Relaxed surfaces of GaCr5 (P-3m1)

Miller indices refer to the conventional cell with roughly a = 4.2 Å, c = 5.2 Å. A slab's termination, or an adsorbate's site, needn't be the most stable one. Unless it was free, the lattice is the bulk crystal's, which may come from another functional.

A (0001) slab (10 Cr and 2 Ga atoms, net moment 7 μB), relaxed in r2SCAN with the first 5 atoms held:
12
Lattice="4.2073 0 0 -2.1037 3.6437 0 0 0 23.7367" pbc="T T F"
Cr 2.104 1.215 10.496
Ga 0 0 11.411
Cr 0 2.429 12.326
Cr 2.104 1.215 13.114
Cr 0 0 14.004
Cr 0 2.429 7.121
Cr 2.104 1.215 8.054
Cr 0 0 8.724
Cr 0 2.429 9.748
Cr 0 2.429 15.061
Cr 2.104 1.215 15.635
Ga 0 0 16.493

A (0001) slab (20 Cr and 4 Ga atoms, net moment 13.4 μB), relaxed in r2SCAN:
24
Lattice="4.2073 0 0 0 7.2873 0 0 0 24.6519" pbc="T T F"
Ga 0 7.277 7.252
Cr 0 2.524 8.005
Cr 2.104 5.947 8.016
Cr 2.104 1.143 8.787
Cr 0 4.923 8.937
Cr 2.104 3.637 9.654
Cr 0 0.007 9.756
Cr 0 2.437 10.586
Cr 2.104 6.067 10.647
Cr 2.104 1.206 11.396
Cr 0 4.868 11.415
Ga 2.104 3.634 12.285
Ga 0 0.01 12.367
Cr 2.104 6.063 13.237
Cr 0 2.438 13.255
Cr 0 4.864 14.005
Cr 2.104 1.207 14.066
Cr 2.104 3.637 14.896
Cr 0 0.006 14.998
Cr 2.104 6.008 15.715
Cr 0 2.501 15.865
Cr 2.104 1.12 16.647
Cr 0 4.984 16.636
Ga 2.104 3.654 17.4

A (01-12) slab (25 Cr and 5 Ga atoms, net moment 18.1 μB), relaxed in r2SCAN:
30
Lattice="4.2073 0 0 0 8.9442 0 0 0 22.8134" pbc="T T F"
Cr 2.104 1.462 7.138
Cr 2.104 4.489 7.107
Ga 0 8.924 7.088
Cr 0 2.925 7.247
Cr 0 6.029 7.18
Cr 2.104 7.444 7.205
Cr 0 4.497 9.229
Cr 0 1.434 9.333
Ga 2.104 2.97 9.28
Cr 2.104 5.933 9.311
Cr 0 7.444 9.289
Cr 2.104 8.942 9.261
Cr 2.104 1.465 11.407
Cr 0 2.976 11.377
Cr 2.104 4.417 11.444
Ga 0 5.937 11.407
Cr 2.104 7.458 11.37
Cr 0 8.899 11.436
Cr 0 1.496 13.48
Cr 0 4.43 13.525
Cr 2.104 5.941 13.502
Ga 2.104 8.904 13.534
Cr 2.104 2.933 13.552
Cr 0 7.377 13.585
Cr 0 0.006 15.567
Cr 2.104 4.431 15.608
Cr 0 5.846 15.633
Cr 2.104 1.469 15.675
Ga 0 2.95 15.725
Cr 2.104 7.385 15.706

A (10-11) slab (20 Cr and 4 Ga atoms, net moment 13.1 μB), relaxed in r2SCAN with the first 12 atoms held:
24
Lattice="4.2073 0 0 2.1037 6.338 0 0 0 24.7583" pbc="T T F"
Cr 2.104 0.003 10.121
Cr 4.207 2.199 10.18
Cr 2.104 4.27 10.151
Ga 4.207 0.054 11.641
Cr 2.104 2.146 11.627
Cr 4.207 4.3 11.656
Cr 4.207 2.176 13.132
Cr 2.104 4.247 13.103
Cr 2.104 0.104 13.161
Cr 4.207 0.051 14.608
Cr 2.104 2.205 14.637
Ga 4.207 4.297 14.623
Cr 4.207 2.148 7.071
Cr 2.104 4.313 7.123
Cr 4.207 6.333 7.114
Ga 2.104 2.151 8.61
Cr 4.207 4.23 8.643
Cr 4.207 0.079 8.67
Cr 4.207 2.153 16.102
Cr 2.104 0.075 16.174
Cr 2.104 4.345 16.199
Cr 4.207 0.18 17.642
Ga 2.104 2.195 17.603
Cr 4.207 4.215 17.62

A (01-11) slab (40 Cr and 8 Ga atoms, net moment 29.5 μB), relaxed in r2SCAN:
48
Lattice="4.2073 0 0 0 12.676 0 0 0 26.2054" pbc="T T F"
Cr 0 2.192 7.114
Cr 2.104 3.672 7.673
Cr 0 9.709 7.673
Cr 2.104 11.238 8.121
Cr 0 4.979 8.18
Ga 2.104 6.437 8.562
Ga 0 12.671 8.602
Cr 2.104 1.481 9.041
Cr 0 7.739 9.179
Cr 0 2.813 9.628
Cr 2.104 9.074 9.577
Cr 2.104 4.252 10.121
Cr 0 10.518 10.079
Cr 2.104 11.986 10.543
Cr 0 5.653 10.625
Cr 0 0.648 11.125
Cr 2.104 6.981 11.178
Ga 2.104 2.107 11.581
Ga 0 8.427 11.658
Cr 2.104 9.878 12.045
Cr 0 3.546 12.089
Cr 2.104 4.885 12.64
Cr 0 11.215 12.587
Cr 0 6.306 13.142
Cr 2.104 12.654 13.063
Cr 0 1.399 13.565
Cr 2.104 7.745 13.618
Cr 2.104 2.738 14.116
Cr 0 9.082 14.16
Ga 2.104 10.533 14.547
Ga 0 4.177 14.625
Cr 0 11.979 15.027
Cr 2.104 5.636 15.081
Cr 2.104 0.631 15.581
Cr 0 6.974 15.663
Cr 0 2.032 16.084
Cr 2.104 8.443 16.126
Cr 2.104 3.471 16.577
Cr 0 9.886 16.628
Cr 2.104 11.222 17.026
Cr 0 4.803 17.164
Ga 2.104 6.289 17.603
Ga 0 12.523 17.643
Cr 2.104 1.305 18.025
Cr 0 7.722 18.085
Cr 0 2.612 18.533
Cr 2.104 9.251 18.532
Cr 2.104 4.092 19.092

A (10-12) slab (25 Cr and 5 Ga atoms, net moment 17.5 μB), relaxed in r2SCAN:
30
Lattice="4.2073 0 0 0 8.9442 0 0 0 24.0984" pbc="T T F"
Cr 2.104 1.374 7.147
Cr 0 5.668 7.099
Cr 2.104 7.608 7.679
Ga 0 3.111 7.753
Cr 0 0.598 8.441
Cr 2.104 4.986 8.456
Cr 0 7.054 9.23
Cr 2.104 2.577 9.281
Ga 2.104 0.039 9.933
Cr 0 4.523 9.914
Cr 0 2.023 10.61
Cr 2.104 6.47 10.567
Cr 2.104 4.045 11.373
Cr 0 8.522 11.382
Cr 2.104 1.542 12.049
Ga 0 6.014 12.049
Cr 0 3.505 12.716
Cr 2.104 7.983 12.726
Cr 0 1.06 13.488
Cr 2.104 5.557 13.531
Ga 2.104 3.044 14.165
Cr 0 7.505 14.184
Cr 2.104 0.506 14.818
Cr 0 4.973 14.868
Cr 2.104 7.042 15.642
Cr 0 2.485 15.657
Ga 0 8.917 16.345
Cr 2.104 4.419 16.419
Cr 2.104 1.709 16.951
Cr 0 6.359 16.999

A (10-10) slab (15 Cr and 3 Ga atoms, net moment 9.6 μB), relaxed in r2SCAN with the first 6 atoms held:
18
Lattice="4.2073 0 0 0 5.1859 0 0 0 23.9964" pbc="T T F"
Cr 0 0.915 10.784
Cr 0 3.482 10.784
Cr 2.104 1.704 11.998
Cr 2.104 4.271 11.998
Ga 0 0 13.213
Cr 0 2.593 13.213
Cr 2.104 0.732 7.035
Cr 2.104 3.328 7.148
Cr 0 4.236 8.266
Cr 0 1.636 8.376
Cr 2.104 2.579 9.534
Ga 2.104 5.17 9.568
Cr 2.104 0.932 14.417
Cr 2.104 3.507 14.427
Cr 0 1.694 15.631
Cr 0 4.307 15.697
Ga 2.104 0.114 16.851
Cr 2.104 2.694 16.853

A (11-21) slab (60 Cr and 12 Ga atoms, net moment 41.7 μB), relaxed in r2SCAN:
72
Lattice="6.678 0 0 1.2742 12.214 0 0 0 25.9763" pbc="T T F"
Ga 0.052 0.228 7.152
Cr 7.391 9.909 7.414
Cr 3.425 3.864 7.459
Cr 2.577 1.325 7.784
Cr 6.601 7.435 7.778
Cr 3.305 11.022 8.029
Cr 5.99 4.909 8.054
Cr 2.698 8.482 8.449
Cr 5.396 2.366 8.456
Cr 1.959 6.04 8.673
Cr 5.918 12.165 8.661
Ga 5.271 9.579 8.989
Ga 1.291 3.512 9.064
Cr 4.668 7.082 9.398
Cr 0.716 1.026 9.456
Cr 1.269 10.818 9.698
Cr 3.964 4.672 9.759
Cr 3.345 2.209 10.033
Cr 7.321 8.304 10.007
Cr 6.688 5.795 10.38
Cr 3.985 11.913 10.377
Cr 5.972 3.367 10.716
Cr 3.27 9.474 10.667
Ga 5.338 0.858 11.031
Ga 2.646 6.965 11.022
Cr 6.006 10.573 11.348
Cr 2.038 4.471 11.407
Cr 1.328 2.053 11.684
Cr 5.293 8.148 11.652
Cr 4.662 5.661 12.026
Cr 1.962 11.773 11.995
Cr 1.331 9.282 12.322
Cr 4.038 3.166 12.373
Cr 3.314 0.745 12.634
Cr 7.296 6.853 12.638
Ga 6.678 4.354 13.006
Ga 3.976 10.448 12.97
Cr 6.066 1.844 13.342
Cr 3.358 7.95 13.339
Cr 6.617 11.637 13.603
Cr 2.645 5.521 13.654
Cr 2.014 3.029 13.981
Cr 5.992 9.142 13.951
Cr 1.374 0.536 14.292
Cr 5.362 6.655 14.324
Cr 4.648 4.229 14.629
Cr 1.938 10.332 14.57
Ga 4.042 1.731 14.946
Ga 1.33 7.838 14.955
Cr 0.706 5.329 15.309
Cr 4.682 11.436 15.261
Cr 6.669 2.89 15.599
Cr 3.966 9.007 15.597
Cr 6.035 0.38 15.943
Cr 3.333 6.499 15.97
Cr 6.69 10.13 16.217
Cr 2.707 3.985 16.278
Cr 1.985 1.562 16.521
Cr 5.986 7.721 16.579
Ga 2.685 11.291 16.913
Ga 5.384 5.224 16.987
Cr 4.736 2.638 17.315
Cr 2.017 8.763 17.303
Cr 3.983 0.223 17.521
Cr 1.278 6.321 17.527
Cr 0.671 3.78 17.947
Cr 4.664 9.894 17.922
Cr 6.803 1.263 18.193
Cr 4.053 7.367 18.198
Cr 7.229 10.939 18.518
Cr 3.263 4.893 18.562
Ga 2.65 2.361 18.824

A (11-22) slab (35 Cr and 7 Ga atoms, net moment 24.6 μB), relaxed in r2SCAN with the first 14 atoms held:
42
Lattice="6.678 0 0 0 7.2873 0 0 0 25.1553" pbc="T T F"
Cr 0.666 2.429 10.904
Cr 4.025 6.073 10.92
Ga 1.377 0 11.481
Cr 4.716 3.644 11.481
Cr 5.406 1.215 12.041
Cr 2.087 4.858 12.057
Cr 6.018 6.073 12.538
Cr 2.7 2.429 12.554
Cr 3.39 0 13.114
Ga 0.051 3.644 13.114
Cr 0.762 1.215 13.691
Cr 4.081 4.858 13.675
Cr 4.693 2.429 14.171
Cr 1.374 6.073 14.188
Cr 6.073 1.472 7.091
Cr 2.725 5.151 7.116
Cr 3.347 2.583 7.495
Cr 6.573 6.226 7.645
Ga 4.019 0.073 8.113
Cr 0.691 3.757 8.113
Cr 1.436 1.269 8.75
Cr 4.722 4.9 8.749
Cr 5.328 2.45 9.273
Cr 2.008 6.116 9.256
Cr 6.044 0.026 9.816
Ga 2.699 3.638 9.846
Cr 3.424 1.212 10.421
Cr 0.06 4.859 10.39
Ga 5.419 0.015 14.745
Cr 2.062 3.632 14.761
Cr 2.758 1.196 15.327
Cr 6.113 4.84 15.356
Cr 0.035 2.394 15.82
Cr 3.371 6.051 15.78
Ga 4.033 3.624 16.433
Cr 0.729 7.229 16.482
Cr 4.734 1.134 17.032
Cr 1.47 4.804 16.96
Cr 5.312 5.949 17.466
Cr 2.062 2.285 17.55
Cr 6.169 3.446 18.034
Ga 2.793 7.077 18.03

A (20-21) slab (60 Cr and 12 Ga atoms, net moment 42 μB), relaxed in r2SCAN:
72
Lattice="4.2073 0 0 0 21.9866 0 0 0 24.5931" pbc="T T F"
Cr 0 2.327 7.096
Cr 2.104 6.62 7.432
Cr 0 17.659 7.439
Cr 2.104 0.389 7.597
Cr 0 11.346 7.59
Ga 0 4.827 7.934
Ga 2.104 15.832 7.988
Cr 2.104 9.233 8.113
Cr 0 20.267 8.147
Cr 2.104 2.904 8.534
Cr 0 13.915 8.541
Cr 0 7.267 8.819
Cr 2.104 18.284 8.818
Cr 0 0.771 9.114
Cr 2.104 11.738 9.101
Cr 0 16.32 9.449
Cr 2.104 5.321 9.466
Ga 0 9.744 9.667
Ga 2.104 20.762 9.663
Cr 0 3.22 9.972
Cr 2.104 14.213 9.956
Cr 2.104 7.765 10.275
Cr 0 18.773 10.272
Cr 2.104 1.234 10.544
Cr 0 12.227 10.516
Cr 0 5.679 10.859
Cr 2.104 16.685 10.857
Cr 2.104 10.247 11.156
Cr 0 21.244 11.16
Ga 2.104 3.668 11.436
Ga 0 14.668 11.452
Cr 0 8.11 11.691
Cr 2.104 19.119 11.687
Cr 0 1.682 12.03
Cr 2.104 12.68 12.03
Cr 2.104 6.126 12.304
Cr 0 17.13 12.289
Cr 0 10.576 12.563
Cr 2.104 21.574 12.563
Cr 0 4.137 12.906
Cr 2.104 15.146 12.903
Ga 2.104 8.588 13.141
Ga 0 19.588 13.157
Cr 2.104 2.012 13.433
Cr 0 13.01 13.437
Cr 0 6.571 13.736
Cr 2.104 17.578 13.735
Cr 0 0.036 14.049
Cr 2.104 11.029 14.077
Cr 2.104 4.483 14.321
Cr 0 15.491 14.319
Cr 0 9.044 14.637
Cr 2.104 20.037 14.621
Ga 0 2.495 14.931
Ga 2.104 13.512 14.926
Cr 2.104 6.937 15.144
Cr 0 17.935 15.127
Cr 2.104 0.499 15.479
Cr 0 11.518 15.492
Cr 0 4.972 15.775
Cr 2.104 15.99 15.774
Cr 2.104 9.341 16.052
Cr 0 20.353 16.059
Cr 2.104 2.989 16.446
Cr 0 14.024 16.48
Ga 0 7.424 16.605
Ga 2.104 18.429 16.659
Cr 0 0.881 16.996
Cr 2.104 11.91 17.004
Cr 2.104 5.598 17.154
Cr 0 16.636 17.161
Cr 2.104 20.929 17.497

A (12-32) slab (45 Cr and 9 Ga atoms, net moment 31.3 μB), relaxed in r2SCAN:
54
Lattice="6.678 0 0 1.3765 9.788 0 0 0 24.0579" pbc="T T F"
Cr 0.875 4.872 7.137
Cr 3.466 8.08 7.095
Ga 1.458 9.652 7.127
Cr 4.718 1.429 7.169
Cr 2.882 3.249 7.181
Cr 5.413 6.354 7.217
Cr 0.745 2.132 8.26
Ga 5.374 3.785 8.269
Cr 6.063 8.634 8.324
Cr 2.637 0.468 8.413
Cr 3.356 5.429 8.392
Cr 1.415 7.097 8.383
Cr 5.368 1.071 9.564
Cr 3.358 2.703 9.557
Cr 1.325 4.327 9.571
Cr 6.067 5.979 9.562
Ga 4.036 7.615 9.632
Cr 1.991 9.206 9.628
Cr 3.36 0.012 10.802
Ga 1.322 1.631 10.771
Cr 5.965 3.235 10.808
Cr 4.042 4.902 10.786
Cr 2.01 6.516 10.811
Cr 6.657 8.133 10.837
Cr 5.99 0.531 12.029
Cr 3.976 2.157 12.029
Cr 2.038 3.814 11.977
Ga 6.678 5.425 12.029
Cr 2.702 8.694 12.029
Cr 4.64 7.037 12.081
Cr 6.699 2.718 13.22
Cr 4.668 4.335 13.247
Cr 1.941 1.051 13.255
Cr 2.636 5.949 13.272
Cr 7.391 7.616 13.25
Ga 5.356 9.22 13.287
Cr 4.687 1.645 14.43
Ga 2.642 3.236 14.426
Cr 7.289 4.872 14.495
Cr 5.353 6.524 14.487
Cr 3.32 8.148 14.501
Cr 7.988 9.78 14.494
Cr 2.665 0.595 15.645
Cr 0.615 2.217 15.734
Cr 5.263 3.754 15.675
Cr 3.322 5.422 15.666
Ga 1.304 7.066 15.789
Cr 5.933 8.719 15.797
Cr 1.265 4.497 16.841
Ga 5.22 1.199 16.931
Cr 5.803 5.979 16.921
Cr 3.796 7.602 16.877
Cr 1.96 9.422 16.889
Cr 3.212 2.771 16.963

A (10-13) slab (70 Cr and 14 Ga atoms, net moment 48.1 μB), relaxed in r2SCAN:
84
Lattice="8.4147 0 0 2.1037 12.0988 0 0 0 25.2126" pbc="T T F"
Cr 8.414 1.284 7.085
Cr 2.102 10.783 7.368
Cr 6.313 10.89 7.388
Cr 6.314 8.227 7.646
Cr 2.101 8.191 7.654
Ga 2.111 5.635 7.88
Ga 6.303 5.655 7.866
Cr 2.104 3.059 8.126
Cr 6.31 3.072 8.12
Cr 2.112 0.47 8.475
Cr 6.303 0.475 8.475
Cr 4.207 9.96 8.604
Cr 8.415 9.966 8.608
Cr 4.208 7.34 8.913
Cr 8.413 7.351 8.918
Cr 4.21 4.816 9.214
Cr 8.411 4.85 9.205
Ga 4.209 2.178 9.393
Ga 8.412 2.281 9.491
Cr 6.311 11.738 9.713
Cr 2.104 11.772 9.651
Cr 2.104 9.221 9.979
Cr 6.311 9.222 9.981
Cr 2.106 6.64 10.248
Cr 6.308 6.645 10.24
Cr 2.101 4.066 10.509
Cr 6.313 4.068 10.508
Cr 2.111 1.525 10.834
Cr 6.304 1.527 10.835
Ga 4.199 11.012 11.02
Ga 8.423 11.019 11.03
Cr 4.205 8.438 11.233
Cr 8.417 8.442 11.237
Cr 4.206 5.911 11.595
Cr 8.415 5.917 11.598
Cr 4.207 3.333 11.819
Cr 8.416 3.345 11.841
Cr 8.415 0.763 12.045
Cr 4.207 0.761 12.056
Cr 2.104 10.322 12.379
Cr 6.311 10.318 12.391
Ga 2.104 7.738 12.606
Ga 6.311 7.738 12.606
Cr 2.104 5.153 12.834
Cr 6.311 5.157 12.822
Cr 2.104 2.613 13.167
Cr 6.311 2.616 13.157
Cr 2.103 0.032 13.371
Cr 6.312 0.044 13.393
Cr 4.207 9.559 13.614
Cr 8.416 9.564 13.617
Cr 4.205 7.033 13.976
Cr 8.417 7.037 13.98
Ga 4.199 4.457 14.183
Ga 8.423 4.464 14.192
Cr 4.214 1.85 14.378
Cr 8.408 1.852 14.379
Cr 2.106 11.41 14.704
Cr 6.309 11.408 14.705
Cr 2.102 8.835 14.964
Cr 6.314 8.83 14.972
Cr 2.103 6.254 15.233
Cr 6.311 6.253 15.231
Cr 6.311 3.737 15.499
Cr 2.104 3.703 15.562
Ga 2.106 1.096 15.721
Ga 6.309 1.199 15.819
Cr 4.211 10.625 16.007
Cr 8.412 10.659 15.998
Cr 4.209 8.124 16.294
Cr 8.414 8.136 16.3
Cr 4.207 5.509 16.605
Cr 8.415 5.515 16.609
Cr 4.215 2.902 16.738
Cr 8.406 2.907 16.737
Cr 4.208 0.304 17.093
Cr 8.415 0.317 17.087
Ga 2.096 9.841 17.333
Ga 6.319 9.82 17.346
Cr 6.308 7.249 17.566
Cr 2.107 7.284 17.559
Cr 6.309 4.586 17.824
Cr 2.105 4.692 17.845
Cr 2.104 2.093 18.128

A (10-14) slab (45 Cr and 9 Ga atoms, net moment 31.1 μB), relaxed in r2SCAN with the first 24 atoms held:
54
Lattice="4.2073 0 0 0 15.4698 0 0 0 25.3201" pbc="T T F"
Cr 2.104 3.454 10.804
Cr 2.104 6.041 10.828
Cr 2.104 11.18 10.78
Ga 2.104 13.775 10.828
Cr 2.104 0.901 10.876
Cr 2.104 8.627 10.851
Cr 0 0.021 12.026
Cr 0 2.608 12.049
Cr 0 7.747 12.001
Ga 0 10.343 12.049
Cr 0 5.194 12.073
Cr 0 12.938 12.097
Cr 2.104 4.314 13.223
Cr 2.104 12.058 13.247
Cr 2.104 1.762 13.294
Ga 2.104 6.91 13.271
Cr 2.104 9.505 13.319
Cr 2.104 14.645 13.271
Cr 0 0.882 14.444
Ga 0 3.477 14.492
Cr 0 6.072 14.54
Cr 0 8.625 14.469
Cr 0 11.212 14.492
Cr 0 13.799 14.516
Cr 0 1.069 7.068
Cr 0 11.273 7.174
Cr 0 13.908 7.166
Ga 0 8.657 7.279
Cr 2.104 2.693 8.303
Cr 2.104 10.294 8.317
Cr 2.104 12.942 8.311
Cr 2.104 0.095 8.405
Ga 2.104 5.281 8.353
Cr 2.104 7.806 8.477
Cr 0 6.875 9.5
Cr 0 14.633 9.536
Ga 0 1.768 9.591
Cr 0 4.348 9.615
Cr 0 9.5 9.628
Cr 0 12.072 9.591
Cr 2.104 5.156 15.666
Cr 2.104 10.36 15.738
Cr 2.104 12.891 15.73
Ga 2.104 0.073 15.809
Cr 2.104 2.634 15.768
Cr 2.104 7.785 15.779
Cr 0 6.812 16.829
Cr 0 1.705 16.877
Cr 0 4.322 17.003
Cr 0 9.311 16.986
Ga 0 11.907 16.966
Cr 0 14.503 16.953
Cr 2.104 3.439 18.14
Cr 2.104 6.162 18.077
